Relaxed crystal structures

Sc2TaSn2N2 (P-6m2), relaxed in r2SCAN:
{"group": "P-6m2", "cell": {"a": 3.17, "c": 12.81}, "sites": [["Ta", "1a", 0, 0, 0], ["N", "2h", "1/3", "2/3", 0.1024], ["Sc", "2i", "2/3", "1/3", 0.1992], ["Sn", "2g", 0, 0, 0.3856]]}

MgTaN2 (P63/mmc), relaxed in r2SCAN:
{"group": "P6_3/mmc", "cell": {"a": 2.987, "c": 10.971}, "sites": [["Mg", "2a", 0, 0, 0], ["Ta", "2b", 0, 0, 0.25], ["N", "4f", "1/3", "2/3", 0.1294]]}

NaCaTa2N4 (R-3m), relaxed in PBEsol:
{"group": "R-3m", "cell": {"a": 3.122, "c": 33.504}, "sites": [["Na", "3a", 0, 0, 0], ["Ca", "3b", 0, 0, 0.5], ["Ta", "6c", 0, 0, 0.25], ["N", "6c", 0, 0, 0.1193], ["N", "6c", 0, 0, 0.3845]]}

Ta9In3N4 (P-31m), relaxed in r2SCAN:
{"group": "P-31m", "cell": {"a": 5.319, "c": 20.02}, "sites": [["N", "2c", "1/3", "2/3", 0], ["Ta", "6k", 0.3339, 0, 0.0624], ["N", "2e", 0, 0, 0.123], ["Ta", "6k", 0.6685, 0, 0.1832], ["N", "4h", "1/3", "2/3", 0.2445], ["Ta", "6k", 0.3254, 0, 0.3057], ["In", "6k", 0.665, 0, 0.4282]]}

Ta9Bi2N4 (P-3), relaxed in r2SCAN:
{"group": "P-3", "cell": {"a": 5.286, "c": 21.364}, "sites": [["N", "2d", "1/3", "2/3", 0], ["Ta", "6g", 0.3334, 0.0001, 0.0586], ["N", "2c", 0, 0, 0.1159], ["Ta", "6g", 0.6669, -0.0003, 0.1727], ["N", "2d", "1/3", "2/3", 0.2308], ["N", "2d", "2/3", "1/3", 0.2304], ["Ta", "6g", 0.3305, 0.0005, 0.2886], ["Bi", "2c", 0, 0, 0.4066], ["Bi", "2d", "1/3", "2/3", 0.4047]]}

Ta9Hg3N4 (P-31m), relaxed in r2SCAN:
{"group": "P-31m", "cell": {"a": 5.316, "c": 19.582}, "sites": [["N", "2c", "1/3", "2/3", 0], ["Ta", "6k", 0.333, 0, 0.0634], ["N", "2e", 0, 0, 0.1257], ["Ta", "6k", 0.6675, 0, 0.1875], ["N", "4h", "1/3", "2/3", 0.251], ["Ta", "6k", 0.3192, 0, 0.3119], ["Hg", "6k", 0.6631, 0, 0.4351]]}

Ta12Nb3In3N7 (P-31m), relaxed in r2SCAN:
{"group": "P-31m", "cell": {"a": 5.319, "c": 29.789}, "sites": [["N", "2c", "1/3", "2/3", 0], ["Ta", "6k", 0.3336, 0, 0.0418], ["N", "2e", 0, 0, 0.0824], ["Ta", "6k", 0.6666, 0, 0.1231], ["N", "4h", "1/3", "2/3", 0.1649], ["Ta", "6k", 0.3342, 0, 0.2068], ["N", "2e", 0, 0, 0.2473], ["Ta", "6k", 0.6682, 0, 0.288], ["N", "4h", "1/3", "2/3", 0.3284], ["Nb", "6k", 0.3307, 0, 0.3706], ["In", "6k", 0.6668, 0, 0.4527]]}

Ta9In3N4 (P63/mcm), relaxed in r2SCAN:
{"group": "P6_3/mcm", "cell": {"a": 5.318, "c": 40.03}, "sites": [["N", "4d", "1/3", "2/3", 0], ["Ta", "12k", 0.3338, 0, 0.0312], ["N", "4e", 0, 0, 0.0616], ["Ta", "12k", 0.6669, 0, 0.0917], ["N", "8h", "1/3", "2/3", 0.1225], ["Ta", "12k", 0.3274, 0, 0.1533], ["In", "12k", 0.6646, 0, 0.2141]]}

Ta6Nb3Tl3N4 (P63/mcm), relaxed in PBEsol:
{"group": "P6_3/mcm", "cell": {"a": 5.331, "c": 39.985}, "sites": [["N", "4d", "1/3", "2/3", 0], ["Ta", "12k", 0.3334, 0, 0.0308], ["N", "4e", 0, 0, 0.061], ["Ta", "12k", 0.6673, 0, 0.091], ["N", "8h", "1/3", "2/3", 0.1209], ["Nb", "12k", 0.3317, 0, 0.1515], ["Tl", "12k", 0.6664, 0, 0.2134]]}

Ta9Sn3N4 (P63/mcm), relaxed in PBEsol:
{"group": "P6_3/mcm", "cell": {"a": 5.294, "c": 41.394}, "sites": [["N", "4d", "1/3", "2/3", 0], ["Ta", "12k", 0.3334, 0, 0.0299], ["N", "4e", 0, 0, 0.0592], ["Ta", "12k", 0.6678, 0, 0.0883], ["N", "8h", "1/3", "2/3", 0.1178], ["Ta", "12k", 0.3306, 0, 0.1473], ["Sn", "12k", 0.6645, 0, 0.208]]}

Ta6Nb3Hg3N4 (P-31m), relaxed in PBEsol:
{"group": "P-31m", "cell": {"a": 5.29, "c": 19.494}, "sites": [["N", "2c", "1/3", "2/3", 0], ["Ta", "6k", 0.3331, 0, 0.0634], ["N", "2e", 0, 0, 0.1257], ["Ta", "6k", 0.6671, 0, 0.1877], ["N", "4h", "1/3", "2/3", 0.25], ["Nb", "6k", 0.3276, 0, 0.3125], ["Hg", "6k", 0.6654, 0, 0.4353]]}

Ta9Sn3N4 (P-31m), relaxed in PBEsol:
{"group": "P-31m", "cell": {"a": 5.295, "c": 20.551}, "sites": [["N", "2c", "1/3", "2/3", 0], ["Ta", "6k", 0.3333, 0, 0.0602], ["N", "2e", 0, 0, 0.1193], ["Ta", "6k", 0.6671, 0, 0.1777], ["N", "4h", "1/3", "2/3", 0.2374], ["Ta", "6k", 0.3299, 0, 0.2969], ["Sn", "6k", 0.6641, 0, 0.4191]]}

Ta12Nb3Hg3N7 (P-31m), relaxed in r2SCAN:
{"group": "P-31m", "cell": {"a": 5.312, "c": 29.493}, "sites": [["N", "2c", "1/3", "2/3", 0], ["Ta", "6k", 0.3335, 0, 0.0423], ["N", "2e", 0, 0, 0.0833], ["Ta", "6k", 0.667, 0, 0.1244], ["N", "4h", "1/3", "2/3", 0.1666], ["Ta", "6k", 0.3335, 0, 0.2089], ["N", "2e", 0, 0, 0.2502], ["Ta", "6k", 0.6672, 0, 0.2913], ["N", "4h", "1/3", "2/3", 0.3327], ["Nb", "6k", 0.324, 0, 0.3742], ["Hg", "6k", 0.6643, 0, 0.4565]]}

Ta12Nb3Hg3N7 (P-31m), relaxed in r2SCAN:
{"group": "P-31m", "cell": {"a": 5.339, "c": 29.155}, "sites": [["N", "1a", 0, 0, 0], ["Ta", "6k", 0.3327, 0, 0.0415], ["N", "4h", "1/3", "2/3", 0.0839], ["Ta", "6k", 0.6669, 0, 0.1265], ["N", "2e", 0, 0, 0.1682], ["Ta", "6k", 0.3317, 0, 0.2096], ["N", "4h", "1/3", "2/3", 0.2519], ["Ta", "6k", 0.6811, 0, 0.2924], ["Hg", "6k", 0.3374, 0, 0.3755], ["Nb", "6k", 0.6662, 0, 0.4593], ["N", "1b", 0, 0, 0.5], ["N", "2d", "1/3", "2/3", 0.5]]}

Ta12Nb3Hg3N7 (C2/m), relaxed in r2SCAN:
{"group": "C2/m", "cell": {"a": 5.31, "b": 9.192, "c": 29.871, "beta": 93.49}, "sites": [["N", "4g", 0, 0.3334, 0], ["Ta", "4i", 0.6808, 0, 0.0418], ["Ta", "8j", 0.181, 0.1667, 0.0418], ["N", "4i", 0.0283, 0, 0.0824], ["Ta", "4i", 0.3754, 0, 0.1231], ["Ta", "8j", 0.8759, 0.1665, 0.1231], ["N", "8j", 0.0565, 0.3333, 0.1648], ["Ta", "4i", 0.7372, 0, 0.2067], ["Ta", "8j", 0.2376, 0.1668, 0.2067], ["N", "4i", 0.0847, 0, 0.2475], ["Ta", "4i", 0.4311, 0, 0.2882], ["Ta", "8j", 0.932, 0.1662, 0.2882], ["N", "8j", 0.1124, 0.3335, 0.3292], ["Nb", "4i", 0.7993, 0, 0.3709], ["Nb", "8j", 0.2881, 0.1615, 0.3699], ["Hg", "4i", 0.4877, 0, 0.4527], ["Hg", "8j", 0.9846, 0.1674, 0.4526]]}
